Relaxed surfaces of ZrFe2Si2 (I4/mmm)

Miller indices refer to the conventional cell with roughly a = 3.7 Å, c = 9.7 Å. A slab's termination, or an adsorbate's site, needn't be the most stable one. Unless it was free, the lattice is the bulk crystal's, which may come from another functional.

A (001) slab (4 Fe, 4 Si and 2 Zr atoms, net moment 8.2 μB), relaxed in r2SCAN with the first 5 atoms held:
10
Lattice="3.6803 0 0 0 3.6803 0 0 0 24.3856" pbc="T T F"
Si 0 0 6.419
Fe 1.84 0 7.814
Fe 0 1.84 7.814
Si 1.84 1.84 9.206
Zr 0 0 10.364
Si 1.84 1.84 11.542
Fe 1.84 0 13.017
Fe 0 1.84 13.017
Si 0 0 14.671
Zr 1.84 1.84 15.225

A (001) slab with Cl added as an adsorbate (1 Cl, 16 Fe, 16 Si and 8 Zr atoms, net moment 34.5 μB), relaxed in r2SCAN with the first 20 atoms held:
41
Lattice="7.3605 0 0 0 7.3605 0 0 0 24.3856" pbc="T T F"
Si 0 0 6.419
Si 3.68 0 6.419
Si 0 3.68 6.419
Si 3.68 3.68 6.419
Fe 1.84 0 7.814
Fe 5.52 0 7.814
Fe 0 1.84 7.814
Fe 3.68 1.84 7.814
Fe 1.84 3.68 7.814
Fe 5.52 3.68 7.814
Fe 0 5.52 7.814
Fe 3.68 5.52 7.814
Si 1.84 1.84 9.206
Si 5.52 1.84 9.206
Si 1.84 5.52 9.206
Si 5.52 5.52 9.206
Zr 0 0 10.364
Zr 3.68 0 10.364
Zr 0 3.68 10.364
Zr 3.68 3.68 10.364
Si 1.84 1.849 11.533
Si 5.52 1.859 11.549
Si 1.84 5.511 11.533
Si 5.52 5.501 11.549
Fe 1.84 0 12.997
Fe 5.52 0 12.966
Fe 0.022 1.898 13.022
Fe 3.658 1.898 13.022
Fe 0.022 5.462 13.022
Fe 3.658 5.462 13.022
Fe 1.84 3.68 13.053
Fe 5.52 3.68 13.076
Si 3.701 0 14.551
Si 7.339 0 14.551
Si 0.072 3.68 14.775
Si 3.609 3.68 14.775
Zr 5.52 1.836 15.199
Zr 5.52 5.525 15.199
Zr 1.84 1.704 15.454
Zr 1.84 5.656 15.454
Cl 1.84 0 17.515

A (001) slab with Cl added as an adsorbate (1 Cl, 16 Fe, 16 Si and 8 Zr atoms, net moment 34.3 μB), relaxed in r2SCAN with the first 20 atoms held:
41
Lattice="7.3605 0 0 0 7.3605 0 0 0 24.3856" pbc="T T F"
Si 0 0 6.419
Si 3.68 0 6.419
Si 0 3.68 6.419
Si 3.68 3.68 6.419
Fe 1.84 0 7.814
Fe 5.52 0 7.814
Fe 0 1.84 7.814
Fe 3.68 1.84 7.814
Fe 1.84 3.68 7.814
Fe 5.52 3.68 7.814
Fe 0 5.52 7.814
Fe 3.68 5.52 7.814
Si 1.84 1.84 9.206
Si 5.52 1.84 9.206
Si 1.84 5.52 9.206
Si 5.52 5.52 9.206
Zr 0 0 10.364
Zr 3.68 0 10.364
Zr 0 3.68 10.364
Zr 3.68 3.68 10.364
Si 1.84 1.84 11.546
Si 5.52 1.84 11.539
Si 1.84 5.52 11.539
Si 5.52 5.52 11.544
Fe 5.52 0.005 13.02
Fe 3.681 1.84 13.028
Fe 7.36 1.84 13.028
Fe 1.84 3.681 13.028
Fe 5.52 3.675 13.021
Fe 0.005 5.52 13.02
Fe 3.675 5.52 13.021
Fe 1.84 7.36 13.028
Si 0.012 0.012 14.672
Si 3.669 0.012 14.672
Si 0.012 3.669 14.672
Si 3.668 3.668 14.672
Zr 5.52 5.52 15.207
Zr 5.52 1.84 15.269
Zr 1.84 5.52 15.269
Zr 1.84 1.84 15.505
Cl 1.84 1.84 17.917

A (001) slab with OH added as an adsorbate (16 Fe, 1 H, 1 O, 16 Si and 8 Zr atoms, net moment 34 μB), relaxed in r2SCAN with the first 20 atoms held:
42
Lattice="7.3605 0 0 0 7.3605 0 0 0 24.3856" pbc="T T F"
Si 0 0 6.419
Si 3.68 0 6.419
Si 0 3.68 6.419
Si 3.68 3.68 6.419
Fe 1.84 0 7.814
Fe 5.52 0 7.814
Fe 0 1.84 7.814
Fe 3.68 1.84 7.814
Fe 1.84 3.68 7.814
Fe 5.52 3.68 7.814
Fe 0 5.52 7.814
Fe 3.68 5.52 7.814
Si 1.84 1.84 9.206
Si 5.52 1.84 9.206
Si 1.84 5.52 9.206
Si 5.52 5.52 9.206
Zr 0 0 10.364
Zr 3.68 0 10.364
Zr 0 3.68 10.364
Zr 3.68 3.68 10.364
Si 1.841 1.84 11.537
Si 5.521 1.84 11.542
Si 1.841 5.521 11.543
Si 5.521 5.521 11.538
Fe 1.841 0 13.025
Fe 0.005 1.84 13.016
Fe 3.676 1.84 13.015
Fe 1.841 3.681 13.024
Fe 5.521 3.685 13.016
Fe 0.001 5.52 13.025
Fe 3.681 5.521 13.024
Fe 5.521 7.356 13.016
Si 0.015 3.694 14.671
Si 3.668 3.694 14.67
Si 0.015 7.347 14.671
Si 3.668 7.347 14.671
Zr 1.841 1.84 15.239
Zr 5.521 1.84 15.186
Zr 5.521 5.521 15.239
Zr 1.841 5.52 15.561
O 1.836 5.52 17.515
H 1.788 5.517 18.466

A (001) slab with OH added as an adsorbate (16 Fe, 1 H, 1 O, 16 Si and 8 Zr atoms, net moment 34.3 μB), relaxed in r2SCAN with the first 20 atoms held:
42
Lattice="7.3605 0 0 0 7.3605 0 0 0 24.3856" pbc="T T F"
Si 0 0 6.419
Si 3.68 0 6.419
Si 0 3.68 6.419
Si 3.68 3.68 6.419
Fe 1.84 0 7.814
Fe 5.52 0 7.814
Fe 0 1.84 7.814
Fe 3.68 1.84 7.814
Fe 1.84 3.68 7.814
Fe 5.52 3.68 7.814
Fe 0 5.52 7.814
Fe 3.68 5.52 7.814
Si 1.84 1.84 9.206
Si 5.52 1.84 9.206
Si 1.84 5.52 9.206
Si 5.52 5.52 9.206
Zr 0 0 10.364
Zr 3.68 0 10.364
Zr 0 3.68 10.364
Zr 3.68 3.68 10.364
Si 1.839 1.863 11.544
Si 5.52 1.85 11.536
Si 1.839 5.498 11.544
Si 5.52 5.511 11.536
Fe 1.837 0 12.942
Fe 5.516 0 13.006
Fe 3.696 1.919 13.021
Fe 7.342 1.915 13.024
Fe 3.696 5.442 13.021
Fe 7.342 5.446 13.024
Fe 1.84 3.68 13.079
Fe 5.519 3.68 13.062
Si 0.046 0 14.516
Si 3.625 0 14.51
Si 3.776 3.68 14.814
Si 7.271 3.68 14.808
Zr 1.841 1.849 15.192
Zr 1.841 5.512 15.192
Zr 5.527 1.644 15.465
Zr 5.527 5.716 15.465
O 5.472 0 16.999
H 4.606 0 17.425

A (001) slab (16 Fe, 16 Si and 8 Zr atoms, net moment 33.1 μB), relaxed in r2SCAN with the first 20 atoms held:
40
Lattice="7.3605 0 0 0 7.3605 0 0 0 24.3856" pbc="T T F"
Si 0 0 6.419
Si 3.68 0 6.419
Si 0 3.68 6.419
Si 3.68 3.68 6.419
Fe 1.84 0 7.814
Fe 5.52 0 7.814
Fe 0 1.84 7.814
Fe 3.68 1.84 7.814
Fe 1.84 3.68 7.814
Fe 5.52 3.68 7.814
Fe 0 5.52 7.814
Fe 3.68 5.52 7.814
Si 1.84 1.84 9.206
Si 5.52 1.84 9.206
Si 1.84 5.52 9.206
Si 5.52 5.52 9.206
Zr 0 0 10.364
Zr 3.68 0 10.364
Zr 0 3.68 10.364
Zr 3.68 3.68 10.364
Si 1.84 1.84 11.545
Si 5.521 1.841 11.542
Si 1.84 5.52 11.545
Si 5.521 5.52 11.542
Fe 1.841 0 13.023
Fe 5.521 0 13.017
Fe 3.684 1.839 13.02
Fe 7.358 1.839 13.02
Fe 1.841 3.68 13.023
Fe 5.521 3.68 13.019
Fe 3.684 5.522 13.02
Fe 7.358 5.522 13.02
Si 0 0 14.675
Si 3.682 0 14.675
Si 0 3.68 14.676
Si 3.682 3.68 14.675
Zr 1.841 1.84 15.225
Zr 5.521 1.84 15.228
Zr 1.841 5.521 15.225
Zr 5.521 5.521 15.228
